Sn2BiSbSe6 (R3)

This crystal was modelled from SiBiSe3 (R-3; itself a constructed crystal) by replacing Si by Sn, then replacing 50% of the Bi by Sb in an ordered pattern.

r2SCAN+D3(BJ): meta-GGA DFT (VASP), gave the structure
HSE06+D3(BJ): hybrid DFT (VASP), at the r2SCAN+D3(BJ) geometry

Computing times, on virtual CPUs of a shared Intel Xeon server
Method | k-points | One run
r2SCAN+D3(BJ) (VASP) | 4×4×4 | 2.7 min on 2 CPUs
r2SCAN+rVV10 (VASP) | 4×4×4 | 3.6 min on 2 CPUs
HSE06+D3(BJ) (VASP) | 2×2×2 | 3.4 min on 4 CPUs
r2SCAN0 (VASP) | 2×2×2 | 3.2 min on 4 CPUs
One run is the wall time to compute the 10-atom cell from scratch, at fixed geometry with those k-points, plus any analysis of its bands, orbitals and charges, which differs between methods.

Spin-orbit coupling is left out of the properties listed below, though the crystal holds Bi and Sb. Optical values are for the mean permittivity over polarisations, from direct transitions, broadened by 0.1 eV or more, and lack excitons, local fields and phonons. They have a k-mesh of their own (6×6×6), which can leave them a few per cent off. For HSE06+D3(BJ) they come from the transitions of r2SCAN+D3(BJ), all moved by the difference between the direct gaps, which can jump by a few tenths of an eV where that gap changes its k-point or its bands. The onset of absorption is not the band gap. In tests on known crystals, it was typically 23% too low in PBEsol and 8% too low in r2SCAN, but 9% too high with the hybrid HSE06.

The crystal is trigonal (R3). Its primitive cell in POSCAR format:
Sn2BiSbSe6
1.0
3.492 -2.0161 -6.8286
-3.492 -2.0161 -6.8286
0 4.0322 -6.8286
Sn Se Sb Bi
2 6 1 1
Direct
0.5668 0.5668 0.5668
0.4341 0.4341 0.4341
0.7578 0.0433 0.4176
0.2344 0.9499 0.5966
0.0433 0.4176 0.7578
0.9499 0.5966 0.2344
0.4176 0.7578 0.0433
0.5966 0.2344 0.9499
0.8313 0.8313 0.8313
0.1682 0.1682 0.1682

Property | Method and value
Band gap (eV) | r2SCAN+D3(BJ) gives 0.10, HSE06+D3(BJ) gives 0.36
Formation energy (eV/atom) | r2SCAN+D3(BJ) gives −0.322
Volume per atom (Å³) | r2SCAN+D3(BJ) gives 28.85
Onset of strong absorption (10 per μm), in eV | r2SCAN+D3(BJ) gives 1.40, HSE06+D3(BJ) gives 1.60

The r2SCAN+D3(BJ) gap is so narrow that the bands may be crossed or inverted. r2SCAN0 typically makes a semiconductor's gap 0.7 eV too wide. The hybrid r2SCAN0 in the program VASP disagrees on the band gap, giving 1.11 eV. The machine-learned potential PET-OMAD-S+D3(BJ) disagrees on the volume per atom, giving 25.98 Å³.

At 0 K, the machine-learned potential PET-OMAD-S+D3(BJ) finds no imaginary vibration in a supercell of 80 atoms.